Relaxed structures: CaPt4Al6

In CaPt4Al6, one Al atom in 18 (5-fold site) was replaced by Ge, In or Hg. All runs used one cell of 33 atoms, in which the atoms and the lattice relaxed.

CaPt4Al6 (P-6m2), relaxed in PBEsol:
{"group": "P-6m2", "cell": {"a": 7.292, "c": 3.967}, "sites": [["Al", "3j", 0.5329, 0.0659, 0], ["Al", "3k", 0.1972, 0.3945, 0.5], ["Ca", "1a", 0, 0, 0], ["Pt", "1c", "1/3", "2/3", 0], ["Pt", "3k", 0.4037, 0.2019, 0.5]]}

CaPt4Al6 (P-6m2), relaxed in HSE06:
{"group": "P-6m2", "cell": {"a": 7.284, "c": 4.006}, "sites": [["Al", "3j", 0.5329, 0.0658, 0], ["Al", "3k", 0.1985, 0.397, 0.5], ["Ca", "1a", 0, 0, 0], ["Pt", "1c", "1/3", "2/3", 0], ["Pt", "3k", 0.4049, 0.2024, 0.5]]}

Ge substituting for Al (5-fold site) in CaPt4Al6 (P-6m2), 1 in 18, relaxed in r2SCAN:
33
Lattice="3.6312 -6.3065 -4.0135 -7.2772 -0.0085 -4.0135 3.6455 6.3142 -4.0125" pbc="T T T"
Ge -1.455 -3.37 -8.027
Pt -3.637 -2.111 -8.027
Ca 0.007 0.011 -8.028
Al 3.618 0.424 -8.035
Al -2.191 2.959 -8.018
Pt -1.448 -5.054 -6.023
Pt 1.43 -5.034 -6.02
Al -3.663 -3.809 -6.011
Al 3.622 -3.802 -6.031
Pt 0.011 -2.535 -6.03
Al -5.111 -1.267 -6.034
Al -2.174 -1.245 -6.009
Al 2.173 -1.247 -6.006
Al 5.098 -1.23 -6.029
Pt -5.077 1.249 -6.01
Pt -2.203 1.27 -6.019
Pt 2.196 1.277 -6.025
Pt 5.073 1.28 -6.019
Al 0.001 2.512 -6.017
Pt -3.624 3.772 -6.016
Pt 3.637 3.773 -6.014
Al -1.457 5.05 -6.019
Al 1.47 5.057 -6.022
Al -1.446 -3.363 -4.02
Al 1.44 -3.337 -4.017
Pt -3.634 -2.12 -4.021
Ca 0.007 -0.004 -4.013
Al -3.61 0.396 -4.007
Al 3.609 0.421 -4.01
Al -2.148 2.928 -4.019
Al 2.189 2.933 -4.006
Pt 0.018 4.206 -4.006
Ca 3.64 6.302 -4.011

Ge substituting for Al (5-fold site) in CaPt4Al6 (P-6m2), 1 in 18, relaxed in PBEsol:
33
Lattice="3.6547 -6.3284 -3.9568 -7.3079 0.0009 -3.9568 3.6532 6.3276 -3.9569" pbc="T T T"
Ge -1.479 -3.364 -7.914
Pt 3.666 -2.112 -7.903
Ca 0.013 0.012 -7.917
Al 3.634 0.411 -7.922
Al -2.194 2.976 -7.906
Pt 0.012 -2.548 -5.951
Pt -1.443 -5.063 -5.943
Pt 1.439 -5.049 -5.932
Al -3.669 -3.838 -5.93
Al 3.646 -3.843 -5.942
Al -5.152 -1.251 -5.947
Al -2.157 -1.235 -5.929
Al 2.162 -1.241 -5.924
Al 5.144 -1.232 -5.941
Pt -5.095 1.265 -5.92
Pt -2.215 1.279 -5.939
Pt 2.209 1.283 -5.942
Pt 5.087 1.281 -5.935
Al 0.001 2.497 -5.935
Pt -3.645 3.782 -5.927
Pt 3.646 3.773 -5.929
Al -1.484 5.075 -5.935
Al 1.492 5.078 -5.936
Al -1.459 -3.365 -3.966
Al 1.454 -3.346 -3.96
Pt -3.645 -2.118 -3.967
Pt 3.649 -2.107 -3.957
Ca 0.01 -0.005 -3.957
Al -3.624 0.396 -3.952
Al 3.625 0.414 -3.953
Al -2.155 2.94 -3.962
Ca 3.65 6.311 -3.954
Al 2.185 2.945 -3.948

Ge substituting for Al (5-fold site) in CaPt4Al6 (P-6m2), 1 in 18, relaxed in HSE06:
33
Lattice="3.6402 -6.3166 -4.0001 -7.2904 -0.0057 -4.0001 3.6496 6.3213 -3.9991" pbc="T T T"
Ge -1.477 -3.363 -8
Ca 0.008 0.011 -8.004
Al 3.621 0.41 -8.01
Al -2.186 2.974 -7.989
Pt -1.436 -5.053 -6.009
Pt 1.428 -5.035 -5.993
Al -3.666 -3.818 -5.993
Al 3.635 -3.817 -6.008
Pt 0.012 -2.553 -6.02
Al -5.129 -1.263 -6.014
Al -2.167 -1.246 -5.992
Al 2.169 -1.244 -5.986
Al 5.113 -1.233 -6.006
Pt -5.073 1.26 -5.98
Pt -2.216 1.274 -6.007
Pt 2.209 1.287 -6.01
Pt 5.07 1.287 -5.999
Al 0 2.507 -5.998
Pt -3.632 3.764 -5.991
Pt 3.639 3.764 -5.989
Al -1.464 5.059 -5.999
Al 1.478 5.067 -6.001
Al -1.45 -3.358 -4.011
Al 1.444 -3.33 -4.002
Pt -3.634 -2.119 -4.01
Pt 3.64 -2.102 -4
Ca 0.006 -0.004 -4
Al -3.606 0.392 -3.99
Al 3.605 0.413 -3.997
Al -2.143 2.926 -4.009
Al 2.182 2.934 -3.988
Pt 0.017 4.206 -3.99
Ca 3.644 6.308 -3.994

In substituting for Al (5-fold site) in CaPt4Al6 (P-6m2), 1 in 18, relaxed in r2SCAN:
33
Lattice="3.6315 -6.3097 -4.0586 -7.2801 -0.0099 -4.0586 3.6495 6.3211 -4.0603" pbc="T T T"
In -1.419 -3.393 -8.118
Ca 0.001 0 -8.114
Al 3.655 0.421 -8.101
Al -2.168 2.936 -8.136
Al 2.188 2.957 -8.097
Pt -5.087 1.22 -6.18
Pt -3.599 3.79 -6.186
Pt 1.421 -5.032 -6.084
Al -3.659 -3.803 -6.056
Al 3.611 -3.791 -6.119
Al -5.116 -1.281 -6.085
Al -2.191 -1.241 -6.058
Al 2.183 -1.237 -6.092
Al 5.096 -1.238 -6.122
Pt -2.211 1.276 -6.093
Pt 2.199 1.286 -6.096
Pt 5.079 1.282 -6.089
Al -0.005 2.52 -6.092
Pt 3.636 3.775 -6.082
Al -1.443 5.048 -6.089
Al 1.465 5.066 -6.087
Pt -1.449 -5.087 -5.991
Pt 0.032 -2.513 -5.997
Pt -3.643 -2.106 -4.055
Pt 3.57 -2.06 -4.059
Ca 0 0.001 -4.059
Al -3.613 0.402 -4.055
Al 3.652 0.442 -4.083
Al -2.154 2.929 -4.064
Al 2.183 2.949 -4.082
Pt 0.003 4.209 -4.063
Al 1.444 -3.382 -4.036
Ca 0.001 0.001 -0.004

In substituting for Al (5-fold site) in CaPt4Al6 (P-6m2), 1 in 18, relaxed in PBEsol:
33
Lattice="3.6416 -6.3305 -4.0013 -7.3031 -0.0115 -4.0013 3.6625 6.3437 -4.0031" pbc="T T T"
In -1.441 -3.395 -8.003
Ca 0.002 -0.003 -8
Al 3.67 0.412 -7.987
Al -2.161 2.949 -8.022
Al 2.191 2.973 -7.984
Pt -5.097 1.224 -6.091
Pt -3.606 3.796 -6.098
Pt 1.419 -5.047 -6.001
Al -3.668 -3.843 -5.972
Al 3.623 -3.829 -6.03
Al -5.153 -1.274 -5.999
Al -2.175 -1.233 -5.975
Al 2.169 -1.229 -6.006
Al 5.136 -1.232 -6.033
Pt -2.222 1.284 -6.004
Pt 2.212 1.293 -6.012
Pt 5.093 1.29 -6.003
Al -0.004 2.504 -6.006
Pt 3.65 3.783 -5.995
Al -1.464 5.075 -6.003
Al 1.492 5.096 -6.001
Pt -1.448 -5.105 -5.907
Pt 0.034 -2.527 -5.914
Al 1.456 -3.391 -3.979
Pt -3.651 -2.112 -4.001
Pt 3.577 -2.065 -4.002
Ca -7.299 -0.01 -4.005
Ca -0.003 0.002 -4.002
Al -3.644 0.4 -3.998
Al 3.665 0.435 -4.024
Al -2.168 2.957 -4.005
Al 2.184 2.961 -4.023
Pt 0.004 4.219 -4.003

In substituting for Al (5-fold site) in CaPt4Al6 (P-6m2), 1 in 18, relaxed in HSE06:
33
Lattice="3.6348 -6.3073 -4.0625 -7.2797 -0.0059 -4.0625 3.6464 6.3158 -4.0653" pbc="T T T"
In -1.424 -3.386 -8.126
Ca 0.001 -0.002 -8.122
Al 3.656 0.413 -8.109
Al -2.162 2.94 -8.145
Al 2.179 2.959 -8.102
Pt -5.072 1.234 -6.192
Pt -3.6 3.772 -6.196
Pt 1.415 -5.022 -6.088
Al -3.655 -3.8 -6.06
Al 3.616 -3.791 -6.127
Al -5.114 -1.273 -6.091
Al -2.188 -1.24 -6.063
Al 2.182 -1.24 -6.098
Al 5.099 -1.24 -6.129
Pt -2.222 1.281 -6.101
Pt 2.209 1.29 -6.104
Pt 5.067 1.287 -6.096
Al -0.006 2.518 -6.1
Pt 3.635 3.76 -6.088
Al -1.445 5.046 -6.096
Al 1.463 5.064 -6.092
Pt -1.431 -5.074 -5.993
Pt 0.031 -2.53 -5.998
Pt -3.642 -2.1 -4.06
Pt 3.568 -2.059 -4.063
Ca -0.001 0.002 -4.063
Al -3.613 0.402 -4.057
Al 3.651 0.436 -4.09
Al -2.153 2.929 -4.069
Al 2.174 2.951 -4.09
Pt -0.001 4.205 -4.067
Al 1.449 -3.378 -4.037
Ca 0.004 0.002 -0.004

Hg substituting for Al (5-fold site) in CaPt4Al6 (P-6m2), 1 in 18, relaxed in r2SCAN:
33
Lattice="3.6257 -6.2935 -4.0775 -7.2632 -0.0068 -4.0775 3.6392 6.3033 -4.0809" pbc="T T T"
Hg -1.357 -3.415 -8.156
Pt 3.602 -2.101 -8.159
Al -2.161 2.931 -8.19
Ca 0.002 -0.016 -8.15
Al 3.647 0.418 -8.126
Al 2.169 2.958 -8.115
Pt -5.075 1.214 -6.261
Pt -3.584 3.784 -6.266
Al 5.088 -1.25 -6.15
Pt 1.421 -5.011 -6.096
Al -3.635 -3.786 -6.085
Al 3.615 -3.774 -6.144
Al -5.1 -1.274 -6.134
Al -2.186 -1.248 -6.091
Al 2.18 -1.238 -6.101
Pt -2.212 1.27 -6.139
Pt 2.191 1.285 -6.123
Pt 5.072 1.275 -6.119
Al -0.013 2.522 -6.127
Pt 3.623 3.765 -6.115
Al -1.443 5.037 -6.119
Al 1.45 5.056 -6.111
Pt -1.442 -5.08 -5.969
Pt 0.038 -2.503 -5.974
Pt -3.641 -2.074 -4.076
Pt 3.583 -2.067 -4.079
Ca -7.247 0.002 -4.085
Ca -0.016 0.011 -4.079
Al -3.611 0.44 -4.074
Al 3.642 0.428 -4.117
Al -2.185 2.91 -4.083
Al 2.163 2.948 -4.123
Al 1.452 -3.366 -4.04

Hg substituting for Al (5-fold site) in CaPt4Al6 (P-6m2), 1 in 18, relaxed in PBEsol:
33
Lattice="3.6282 -6.2995 -4.0366 -7.2696 -0.0077 -4.0366 3.6437 6.311 -4.0407" pbc="T T T"
Hg -1.379 -3.407 -8.075
Pt 3.607 -2.109 -8.075
Ca 0.005 -0.014 -8.07
Al -2.15 2.938 -8.108
Al 3.654 0.408 -8.045
Al 2.171 2.965 -8.037
Pt -5.071 1.219 -6.192
Pt -3.584 3.778 -6.199
Al 3.62 -3.798 -6.077
Al -5.12 -1.265 -6.07
Al 5.112 -1.247 -6.082
Pt -2.218 1.276 -6.075
Pt 2.2 1.288 -6.066
Pt 5.076 1.279 -6.058
Al -0.012 2.505 -6.066
Pt 3.63 3.764 -6.051
Al -1.456 5.049 -6.058
Al 1.469 5.072 -6.05
Pt 1.416 -5.014 -6.038
Al -3.632 -3.809 -6.03
Al -2.168 -1.241 -6.035
Al 2.165 -1.23 -6.043
Pt -1.435 -5.083 -5.914
Pt 0.039 -2.515 -5.92
Al 3.648 0.427 -4.076
Al 2.163 2.951 -4.08
Al 1.455 -3.37 -4
Pt -3.639 -2.074 -4.038
Pt 3.578 -2.064 -4.038
Ca -7.253 -0.003 -4.042
Ca -0.019 0.013 -4.038
Al -3.637 0.443 -4.035
Al -2.201 2.931 -4.041

Hg substituting for Al (5-fold site) in CaPt4Al6 (P-6m2), 1 in 18, relaxed in HSE06:
33
Lattice="3.631 -6.2955 -4.0744 -7.2676 -0.0032 -4.0744 3.6394 6.3036 -4.0797" pbc="T T T"
Hg -1.364 -3.409 -8.151
Pt 3.603 -2.104 -8.154
Al -2.155 2.934 -8.186
Ca 0.001 -0.017 -8.144
Al 3.654 0.411 -8.12
Al 2.163 2.963 -8.107
Pt -5.064 1.229 -6.262
Pt -3.586 3.771 -6.268
Pt 1.417 -5.004 -6.091
Al -3.632 -3.789 -6.081
Al 3.623 -3.778 -6.139
Al -5.103 -1.267 -6.129
Al 5.098 -1.253 -6.146
Al -2.183 -1.249 -6.088
Al 2.178 -1.24 -6.098
Pt -2.224 1.275 -6.136
Pt 2.203 1.29 -6.122
Pt 5.063 1.282 -6.116
Al -0.014 2.519 -6.125
Pt 3.625 3.754 -6.111
Al -1.447 5.04 -6.116
Al 1.453 5.059 -6.107
Pt -1.426 -5.072 -5.959
Pt 0.037 -2.521 -5.964
Pt -3.642 -2.069 -4.073
Pt 3.582 -2.066 -4.076
Ca -7.25 0.008 -4.083
Ca -0.017 0.012 -4.076
Al -3.617 0.441 -4.07
Al 3.643 0.423 -4.119
Al -2.189 2.915 -4.083
Al 2.157 2.953 -4.125
Al 1.457 -3.363 -4.034
